Relaxed structures: Tl(0001) on N-ended TaN(0001) (tungsten carbide structure)

The metal film is strained to fit the substrate, and the learned potential PET-MAD placed it. DFT then relaxed the substrate's upper half and the film's two nearest planes, with the rest of the film rigid.

The interface (39 N, 39 Ta and 36 Tl atoms), relaxed in r2SCAN+rVV10:
114
Lattice="2.9298 -10.1492 0 10.2544 -2.5373 0 0 0 28.8368" pbc="T T F"
Ta 5.864 -10.152 5.5
Ta 8.794 -10.152 5.5
Ta 11.724 -10.152 5.5
Ta 4.399 -7.615 5.5
Ta 7.329 -7.615 5.5
Ta 10.259 -7.615 5.5
Ta 2.934 -5.078 5.5
Ta 5.864 -5.078 5.5
Ta 8.794 -5.078 5.5
Ta 1.469 -2.54 5.5
Ta 4.399 -2.54 5.5
Ta 7.329 -2.54 5.5
Ta 0.004 -0.003 5.5
N 7.324 -10.994 6.962
N 10.254 -10.994 6.962
N 2.929 -8.457 6.962
N 5.859 -8.457 6.962
N 8.789 -8.457 6.962
N 11.719 -8.457 6.962
N 4.394 -5.92 6.962
N 7.324 -5.92 6.962
N 10.254 -5.92 6.962
N 2.929 -3.382 6.962
N 5.859 -3.382 6.962
N 8.789 -3.382 6.962
N 1.465 -0.845 6.962
Ta 5.86 -10.149 8.377
Ta 8.79 -10.149 8.377
Ta 11.719 -10.149 8.377
Ta 4.395 -7.612 8.377
Ta 7.325 -7.612 8.377
Ta 10.254 -7.612 8.377
Ta 2.93 -5.075 8.377
Ta 5.86 -5.075 8.377
Ta 8.79 -5.075 8.377
Ta 1.465 -2.537 8.377
Ta 4.395 -2.537 8.377
Ta 7.325 -2.537 8.377
Ta 0 0 8.377
N 7.324 -10.995 9.776
N 10.255 -10.996 9.776
N 2.928 -8.459 9.776
N 5.861 -8.46 9.775
N 8.792 -8.456 9.774
N 11.719 -8.455 9.777
N 4.396 -5.919 9.776
N 7.328 -5.922 9.776
N 10.254 -5.92 9.775
N 2.927 -3.382 9.774
N 5.86 -3.384 9.776
N 8.79 -3.387 9.774
N 1.462 -0.848 9.777
Ta 5.855 -10.149 11.309
Ta 8.792 -10.146 11.306
Ta 11.72 -10.149 11.309
Ta 4.394 -7.614 11.312
Ta 7.339 -7.623 11.301
Ta 10.266 -7.604 11.301
Ta 2.932 -5.059 11.304
Ta 5.863 -5.081 11.312
Ta 8.79 -5.088 11.299
Ta 1.453 -2.53 11.3
Ta 4.39 -2.537 11.306
Ta 7.326 -2.545 11.305
Ta 10.236 -2.544 11.303
N 7.327 -10.99 12.435
N 10.258 -11.002 12.437
N 8.789 -8.46 12.446
N 2.929 -3.387 12.447
N 5.849 -3.385 12.438
N 2.945 -8.453 12.461
N 11.73 -8.473 12.46
N 5.849 -8.446 12.454
N 4.386 -5.935 12.459
N 7.307 -5.926 12.463
N 10.256 -5.923 12.47
N 8.788 -3.383 12.452
N 1.47 -0.832 12.458
Tl 3.853 -9.682 14.492
Tl 6.396 -7.141 14.493
Tl 2.918 -6.292 14.467
Tl 8.759 -4.685 14.526
Tl 1.863 -2.824 14.545
Tl 9.858 -7.957 14.552
Tl 10.694 -11.483 14.692
Tl 7.373 -10.489 14.725
Tl 5.279 -3.722 14.692
Tl 11.222 -9.401 17.568
Tl 7.797 -8.545 17.588
Tl 4.387 -7.715 17.586
Tl 10.245 -6.019 17.598
Tl 6.827 -5.171 17.574
Tl 3.406 -4.343 17.585
Tl 9.276 -2.629 17.589
Tl 5.849 -1.791 17.618
Tl 2.433 -0.949 17.575
Tl 10.738 -11.374 20.279
Tl 7.32 -10.528 20.279
Tl 3.902 -9.682 20.279
Tl 9.762 -7.991 20.279
Tl 6.343 -7.145 20.279
Tl 2.925 -6.299 20.279
Tl 8.785 -4.608 20.279
Tl 5.367 -3.762 20.279
Tl 1.949 -2.916 20.279
Tl 11.226 -9.4 23.037
Tl 7.808 -8.555 23.037
Tl 4.39 -7.709 23.037
Tl 10.25 -6.017 23.037
Tl 6.832 -5.172 23.037
Tl 3.414 -4.326 23.037
Tl 9.273 -2.634 23.037
Tl 5.855 -1.789 23.037
Tl 2.437 -0.943 23.037

The substrate's slab alone (39 N and 39 Ta atoms), relaxed in r2SCAN+rVV10:
78
Lattice="2.9298 -10.1492 0 10.2544 -2.5373 0 0 0 28.8368" pbc="T T F"
Ta 5.864 -10.152 5.5
Ta 8.794 -10.152 5.5
Ta 11.724 -10.152 5.5
Ta 4.399 -7.615 5.5
Ta 7.329 -7.615 5.5
Ta 10.259 -7.615 5.5
Ta 2.934 -5.078 5.5
Ta 5.864 -5.078 5.5
Ta 8.794 -5.078 5.5
Ta 1.469 -2.54 5.5
Ta 4.399 -2.54 5.5
Ta 7.329 -2.54 5.5
Ta 0.004 -0.003 5.5
N 7.324 -10.994 6.962
N 10.254 -10.994 6.962
N 2.929 -8.457 6.962
N 5.859 -8.457 6.962
N 8.789 -8.457 6.962
N 11.719 -8.457 6.962
N 4.394 -5.92 6.962
N 7.324 -5.92 6.962
N 10.254 -5.92 6.962
N 2.929 -3.382 6.962
N 5.859 -3.382 6.962
N 8.789 -3.382 6.962
N 1.465 -0.845 6.962
Ta 5.86 -10.149 8.377
Ta 8.79 -10.149 8.377
Ta 11.719 -10.149 8.377
Ta 4.395 -7.612 8.377
Ta 7.325 -7.612 8.377
Ta 10.254 -7.612 8.377
Ta 2.93 -5.075 8.377
Ta 5.86 -5.075 8.377
Ta 8.79 -5.075 8.377
Ta 1.465 -2.537 8.377
Ta 4.395 -2.537 8.377
Ta 7.325 -2.537 8.377
Ta 0 0 8.377
N 7.325 -10.995 9.773
N 10.255 -10.995 9.773
N 2.93 -8.458 9.773
N 5.86 -8.457 9.773
N 8.79 -8.457 9.773
N 11.719 -8.457 9.773
N 4.395 -5.92 9.773
N 7.325 -5.92 9.773
N 10.255 -5.92 9.773
N 2.93 -3.383 9.773
N 5.86 -3.383 9.773
N 8.79 -3.383 9.773
N 1.465 -0.846 9.773
Ta 2.93 -10.148 11.346
Ta 5.86 -10.148 11.346
Ta 8.79 -10.148 11.346
Ta 11.72 -10.148 11.346
Ta 4.395 -7.611 11.346
Ta 7.325 -7.611 11.346
Ta 10.255 -7.611 11.346
Ta 2.93 -5.073 11.346
Ta 5.86 -5.073 11.346
Ta 8.79 -5.073 11.346
Ta 1.465 -2.536 11.346
Ta 4.395 -2.536 11.346
Ta 7.325 -2.536 11.346
N 7.326 -10.994 12.383
N 10.255 -10.994 12.383
N 2.931 -8.456 12.383
N 5.861 -8.456 12.383
N 8.79 -8.456 12.383
N 11.72 -8.456 12.383
N 4.396 -5.919 12.383
N 7.326 -5.919 12.383
N 10.255 -5.919 12.383
N 2.931 -3.382 12.383
N 5.861 -3.382 12.383
N 8.79 -3.382 12.383
N 1.466 -0.845 12.383

The strained film alone (36 Tl atoms), relaxed in r2SCAN+rVV10:
36
Lattice="2.9298 -10.1492 0 10.2544 -2.5373 0 0 0 28.8368" pbc="T T F"
Tl 10.713 -11.394 14.944
Tl 7.295 -10.549 14.944
Tl 3.877 -9.703 14.944
Tl 9.736 -8.011 14.944
Tl 6.318 -7.166 14.944
Tl 2.9 -6.32 14.944
Tl 8.76 -4.628 14.944
Tl 5.342 -3.783 14.944
Tl 1.924 -2.937 14.944
Tl 11.204 -9.42 17.607
Tl 7.786 -8.574 17.607
Tl 4.367 -7.728 17.607
Tl 10.227 -6.037 17.607
Tl 6.809 -5.191 17.607
Tl 3.391 -4.345 17.607
Tl 9.25 -2.654 17.607
Tl 5.832 -1.808 17.607
Tl 2.414 -0.962 17.607
Tl 10.72 -11.388 20.177
Tl 7.301 -10.543 20.177
Tl 3.883 -9.697 20.177
Tl 9.743 -8.005 20.177
Tl 6.325 -7.16 20.177
Tl 2.907 -6.314 20.177
Tl 8.766 -4.622 20.177
Tl 5.348 -3.776 20.177
Tl 1.93 -2.931 20.177
Tl 11.208 -9.415 22.936
Tl 7.79 -8.569 22.936
Tl 4.372 -7.723 22.936
Tl 10.231 -6.032 22.936
Tl 6.813 -5.186 22.936
Tl 3.395 -4.34 22.936
Tl 9.255 -2.649 22.936
Tl 5.836 -1.803 22.936
Tl 2.418 -0.957 22.936
